Relaxed crystal structures

Ba3SrLu2Bi2O12 (P-4m2), relaxed in r2SCAN:
{"group": "P-4m2", "cell": {"a": 6.013, "c": 8.501}, "sites": [["Ba", "1a", 0, 0, 0], ["Ba", "1b", 0.5, 0.5, 0], ["Ba", "1c", 0.5, 0.5, 0.5], ["Sr", "1d", 0, 0, 0.5], ["Lu", "2g", 0, 0.5, 0.2514], ["Bi", "2g", 0, 0.5, 0.7486], ["O", "2g", 0, 0.5, 0.5043], ["O", "2g", 0, 0.5, 0.995], ["O", "8l", 0.2435, 0.2529, 0.7469]]}

Ba2LuBiO6 (R-3), relaxed in PBE:
{"group": "R-3", "cell": {"a": 6.098, "c": 14.84}, "sites": [["Ba", "6c", 0, 0, 0.2497], ["Lu", "3b", 0, 0, 0.5], ["Bi", "3a", 0, 0, 0], ["O", "18f", 0.2088, 0.327, 0.0823]]}

Ba3SrBi2O9 (P-3m1), relaxed in r2SCAN:
{"group": "P-3m1", "cell": {"a": 6.138, "c": 7.638}, "sites": [["Ba", "1a", 0, 0, 0], ["Ba", "2d", "1/3", "2/3", 0.6726], ["Sr", "1b", 0, 0, 0.5], ["Bi", "2d", "1/3", "2/3", 0.1652], ["O", "3e", 0.5, 0, 0], ["O", "6i", 0.1734, 0.8266, 0.3104]]}

Ba2LuBiO6 (C2/m), relaxed in r2SCAN:
{"group": "I2/m", "cell": {"a": 6.048, "b": 6.023, "c": 8.506, "beta": 89.96}, "sites": [["Ba", "4i", 0.5015, 0, 0.2502], ["Lu", "2c", 0, 0, 0.5], ["Bi", "2a", 0, 0, 0], ["O", "4i", 0.0427, 0, 0.245], ["O", "8j", 0.2447, 0.2456, -0.0222]]}
